Relaxed crystal structures

Ba5Sb3 (P63/mcm), relaxed in r2SCAN+rVV10:
{"group": "P6_3/mcm", "cell": {"a": 10.058, "c": 7.761}, "sites": [["Ba", "4d", "1/3", "2/3", 0], ["Ba", "6g", 0.2557, 0, 0.25], ["Sb", "6g", 0.6095, 0, 0.25]]}

Ca5P3 (P63/mcm), relaxed in r2SCAN+rVV10:
{"group": "P6_3/mcm", "cell": {"a": 8.253, "c": 6.615}, "sites": [["Ca", "4d", "1/3", "2/3", 0], ["Ca", "6g", 0.2547, 0, 0.25], ["P", "6g", 0.6104, 0, 0.25]]}

Ca5P3 (C2/m), relaxed in r2SCAN+rVV10:
{"group": "C2/m", "cell": {"a": 8.222, "b": 14.168, "c": 6.79, "beta": 91.27}, "sites": [["Ca", "4g", 0, 0.3456, 0], ["Ca", "4h", 0, 0.3208, 0.5], ["Ca", "4i", 0.2536, 0, 0.3118], ["Ca", "8j", 0.8718, 0.1274, 0.2137], ["P", "4i", 0.6091, 0, 0.2671], ["P", "8j", 0.6955, 0.3052, 0.2383]]}

Ca5P3 (C2/m), relaxed in r2SCANh:
{"group": "C2/m", "cell": {"a": 8.24, "b": 14.167, "c": 6.888, "beta": 91.32}, "sites": [["Ca", "4g", 0, 0.3474, 0], ["Ca", "4h", 0, 0.3189, 0.5], ["Ca", "4i", 0.2531, 0, 0.3209], ["Ca", "8j", 0.871, 0.1277, 0.2069], ["P", "4i", 0.6086, 0, 0.2685], ["P", "8j", 0.6954, 0.3054, 0.2367]]}

Ca5P3 (Pnma), relaxed in r2SCAN+rVV10:
{"group": "Pnma", "cell": {"a": 11.805, "b": 8.694, "c": 7.663}, "sites": [["Ca", "4c", 0.0039, 0.25, 0.036], ["Ca", "4c", 0.2207, 0.25, 0.3197], ["Ca", "4c", 0.3004, 0.25, 0.8426], ["Ca", "8d", 0.0872, 0.0358, 0.6819], ["P", "4c", 0.487, 0.25, 0.0734], ["P", "8d", 0.1729, 0.5096, 0.0514]]}

Mg5P3 (R-3m), relaxed in r2SCAN+rVV10:
{"group": "R-3m", "cell": {"a": 4.171, "c": 30.863}, "sites": [["Mg", "3b", 0, 0, 0.5], ["Mg", "6c", 0, 0, 0.0933], ["Mg", "6c", 0, 0, 0.3006], ["P", "3a", 0, 0, 0], ["P", "6c", 0, 0, 0.2168]]}

Be5P3 (I-4m2), relaxed in r2SCAN+rVV10:
{"group": "I-4m2", "cell": {"a": 3.573, "c": 15.802}, "sites": [["Be", "2c", 0, 0.5, 0.25], ["Be", "4f", 0, 0.5, 0.0873], ["Be", "4f", 0, 0.5, 0.5917], ["P", "2a", 0, 0, 0], ["P", "4e", 0, 0, 0.3328]]}

Be5SiP2 (I-4m2), relaxed in r2SCAN+rVV10:
{"group": "I-4m2", "cell": {"a": 3.628, "c": 15.592}, "sites": [["Be", "2c", 0, 0.5, 0.25], ["Be", "4f", 0, 0.5, 0.085], ["Be", "4f", 0, 0.5, 0.5896], ["Si", "2a", 0, 0, 0], ["P", "4e", 0, 0, 0.3316]]}

Ca5P3 (Cmcm), relaxed in r2SCAN+rVV10:
{"group": "Cmcm", "cell": {"a": 5.578, "b": 13.671, "c": 13.825}, "sites": [["Ca", "4c", 0, 0.7535, 0.25], ["Ca", "8f", 0, 0.0497, 0.1154], ["Ca", "8f", 0, 0.3133, 0.073], ["P", "4c", 0, 0.2012, 0.25], ["P", "8f", 0, 0.148, 0.5632]]}
